Relaxed structures from a DFT study of TiCp(NH)Cl3 adsorbed on N/Ti-terminated TiN(100)

They can include metastable forms and reference structures, such as a clean host or a free molecule. Learned potentials proposed many of the starting structures, and made any amorphous part.

A slab (C5Cl3H6N61Ti61), relaxed in rev-vdW-DF2 with the first 60 atoms held:
136
Lattice="12.3329 0 0 -5.8037 10.882 0 0 0 25" pbc="T T F"
N 0.01 0 6
Ti 7.627 0.363 6
N 2.912 0.726 6
Ti 10.529 1.088 6
N 5.814 1.451 6
Ti 1.098 1.814 6
N 8.716 2.176 6
Ti 4 2.539 6
N -0.715 2.902 6
Ti 6.902 3.265 6
N 2.186 3.627 6
Ti 9.804 3.99 6
N 5.088 4.353 6
Ti 0.373 4.715 6
N 7.99 5.078 6
Ti 3.275 5.441 6
N -1.441 5.804 6
Ti 6.177 6.167 6
N 1.461 6.529 6
Ti -3.255 6.892 6
N 4.363 7.255 6
Ti -0.353 7.617 6
N 7.265 7.98 6
Ti 2.549 8.343 6
N -2.166 8.706 6
Ti 5.451 9.068 6
N 0.736 9.431 6
Ti -3.98 9.794 6
N 3.637 10.156 6
Ti -1.078 10.519 6
Ti 0.01 0 8.115
N 7.627 0.363 8.115
Ti 2.912 0.726 8.115
N 10.529 1.088 8.115
Ti 5.814 1.451 8.115
N 1.098 1.814 8.115
Ti 8.716 2.176 8.115
N 4 2.539 8.115
Ti -0.715 2.902 8.115
N 6.902 3.265 8.115
Ti 2.186 3.627 8.115
N 9.804 3.99 8.115
Ti 5.088 4.353 8.115
N 0.373 4.715 8.115
Ti 7.99 5.078 8.115
N 3.275 5.441 8.115
Ti -1.441 5.804 8.115
N 6.177 6.167 8.115
Ti 1.461 6.529 8.115
N -3.255 6.892 8.115
Ti 4.363 7.255 8.115
N -0.353 7.617 8.115
Ti 7.265 7.98 8.115
N 2.549 8.343 8.115
Ti -2.166 8.706 8.115
N 5.451 9.068 8.115
Ti 0.736 9.431 8.115
N -3.98 9.794 8.115
Ti 3.637 10.156 8.115
N -1.078 10.519 8.115
N 0.01 0 10.242
Ti 7.631 0.364 10.223
N 2.914 0.732 10.244
Ti 10.531 1.087 10.219
N 5.811 1.453 10.248
Ti 1.109 1.831 10.218
N 8.713 2.178 10.245
Ti 3.997 2.569 10.231
N -0.71 2.907 10.244
Ti 6.888 3.273 10.231
Ti 9.804 3.987 10.223
Ti 0.402 4.731 10.226
N 7.987 5.08 10.248
N -1.438 5.802 10.248
Ti 6.148 6.155 10.231
Ti -3.256 6.895 10.222
Ti -0.329 7.603 10.232
N 7.26 7.975 10.244
Ti 2.549 8.309 10.226
N -2.162 8.703 10.246
Ti 5.441 9.05 10.219
N 0.739 9.429 10.248
Ti -3.982 9.795 10.217
N 3.635 10.15 10.244
Ti -1.081 10.519 10.222
N 2.191 3.634 10.255
N 5.08 4.358 10.268
Ti 3.264 5.447 10.274
N 1.465 6.527 10.267
N 4.359 7.248 10.256
Ti 2.914 0.72 12.236
Ti 5.813 1.45 12.241
Ti 8.714 2.177 12.237
Ti -0.723 2.896 12.235
Ti 7.991 5.08 12.241
Ti -1.442 5.802 12.237
Ti 7.27 7.98 12.236
Ti -2.171 8.708 12.236
Ti 0.737 9.433 12.236
Ti 3.64 10.166 12.236
Ti -5.791 10.88 12.229
N 1.087 1.794 12.338
N 4.004 2.516 12.339
Ti 2.173 3.604 12.341
N 0.35 4.707 12.329
N 6.198 6.174 12.339
Ti 4.377 7.277 12.343
N 2.546 8.368 12.328
N 5.463 9.088 12.338
N 7.629 0.362 12.39
N 10.531 1.087 12.388
N 6.915 3.257 12.371
N 9.805 3.989 12.39
Ti 5.096 4.348 12.376
N 3.274 5.441 12.415
N -3.253 6.893 12.389
N -0.363 7.624 12.383
N -3.98 9.794 12.387
N -1.079 10.518 12.389
Ti 1.469 6.524 12.484
N 1.508 6.514 14.529
Cl 1.978 3.428 14.825
Cl 4.438 7.525 14.823
Cl 5.073 4.36 14.882
H 0.735 7.043 14.944
Ti 2.888 5.659 15.414
H 0.399 6.048 17.13
H 2.234 8.041 17.127
C 1.468 5.943 17.294
C 2.427 6.986 17.299
H 1.699 3.735 17.523
C 2.151 4.721 17.506
C 3.704 6.401 17.524
H 4.651 6.93 17.544
C 3.533 5.004 17.645
H 4.326 4.271 17.761

A slab (C5Cl3H6N61Ti61), relaxed in rev-vdW-DF2 with the first 60 atoms held:
136
Lattice="12.3329 0 0 -5.8037 10.882 0 0 0 25" pbc="T T F"
N 0.01 0 6
Ti 7.627 0.363 6
N 2.912 0.726 6
Ti 10.529 1.088 6
N 5.814 1.451 6
Ti 1.098 1.814 6
N 8.716 2.176 6
Ti 4 2.539 6
N -0.715 2.902 6
Ti 6.902 3.265 6
N 2.186 3.627 6
Ti 9.804 3.99 6
N 5.088 4.353 6
Ti 0.373 4.715 6
N 7.99 5.078 6
Ti 3.275 5.441 6
N -1.441 5.804 6
Ti 6.177 6.167 6
N 1.461 6.529 6
Ti -3.255 6.892 6
N 4.363 7.255 6
Ti -0.353 7.617 6
N 7.265 7.98 6
Ti 2.549 8.343 6
N -2.166 8.706 6
Ti 5.451 9.068 6
N 0.736 9.431 6
Ti -3.98 9.794 6
N 3.637 10.156 6
Ti -1.078 10.519 6
Ti 0.01 0 8.115
N 7.627 0.363 8.115
Ti 2.912 0.726 8.115
N 10.529 1.088 8.115
Ti 5.814 1.451 8.115
N 1.098 1.814 8.115
Ti 8.716 2.176 8.115
N 4 2.539 8.115
Ti -0.715 2.902 8.115
N 6.902 3.265 8.115
Ti 2.186 3.627 8.115
N 9.804 3.99 8.115
Ti 5.088 4.353 8.115
N 0.373 4.715 8.115
Ti 7.99 5.078 8.115
N 3.275 5.441 8.115
Ti -1.441 5.804 8.115
N 6.177 6.167 8.115
Ti 1.461 6.529 8.115
N -3.255 6.892 8.115
Ti 4.363 7.255 8.115
N -0.353 7.617 8.115
Ti 7.265 7.98 8.115
N 2.549 8.343 8.115
Ti -2.166 8.706 8.115
N 5.451 9.068 8.115
Ti 0.736 9.431 8.115
N -3.98 9.794 8.115
Ti 3.637 10.156 8.115
N -1.078 10.519 8.115
Ti 7.639 0.357 10.221
N 2.905 0.722 10.247
Ti 10.538 1.061 10.231
N 5.813 1.452 10.242
Ti 1.085 1.792 10.231
N 8.718 2.175 10.245
Ti 3.994 2.541 10.218
N -0.715 2.895 10.247
Ti 6.897 3.267 10.222
N 2.188 3.63 10.248
Ti 9.81 3.988 10.222
N 5.089 4.36 10.247
Ti 0.377 4.712 10.218
N 7.987 5.08 10.245
Ti 3.292 5.47 10.231
N -1.44 5.804 10.242
Ti 6.162 6.198 10.226
N 1.467 6.532 10.247
Ti -3.265 6.899 10.221
Ti -0.348 7.614 10.222
Ti 2.583 8.345 10.226
N -2.169 8.707 10.245
N 0.739 9.429 10.245
Ti -4.009 9.788 10.231
Ti -1.083 10.523 10.222
N 4.367 7.261 10.267
N 7.261 7.983 10.256
Ti 5.445 9.059 10.274
N 3.641 10.155 10.255
N 6.532 10.871 10.268
Ti 2.914 0.723 12.241
Ti 5.811 1.453 12.233
Ti 8.713 2.183 12.236
Ti -0.719 2.902 12.241
Ti 2.183 3.622 12.235
Ti 5.091 4.354 12.236
Ti 7.996 5.071 12.235
Ti -1.437 5.803 12.234
Ti 1.461 6.532 12.237
Ti -2.159 8.706 12.236
Ti 0.726 9.433 12.235
N 7.606 0.377 12.343
N 10.521 1.109 12.338
N 6.187 6.143 12.329
N -3.232 6.879 12.343
Ti 7.293 7.964 12.344
N 2.525 8.342 12.33
N -3.957 9.796 12.338
Ti 3.61 10.173 12.341
Ti 0.013 0.006 12.378
N 1.106 1.826 12.369
N 3.998 2.542 12.385
N 6.9 3.266 12.39
N 9.806 3.991 12.389
N 0.376 4.715 12.386
N 3.269 5.431 12.378
N -0.351 7.616 12.39
N 5.45 9.068 12.415
N -1.078 10.521 12.389
Ti 4.37 7.269 12.484
N 4.397 7.286 14.53
Cl 7.458 7.781 14.825
Cl 3.362 10.235 14.827
H 3.972 6.449 14.94
Cl 6.529 10.87 14.88
Ti 5.209 8.692 15.412
H 5.885 6.328 17.144
H 3.281 7.069 17.143
C 5.5 7.331 17.309
C 4.137 7.719 17.301
C 6.283 8.498 17.524
H 7.368 8.543 17.54
C 4.081 9.119 17.498
H 3.18 9.724 17.508
C 5.408 9.601 17.635
H 5.7 10.642 17.741
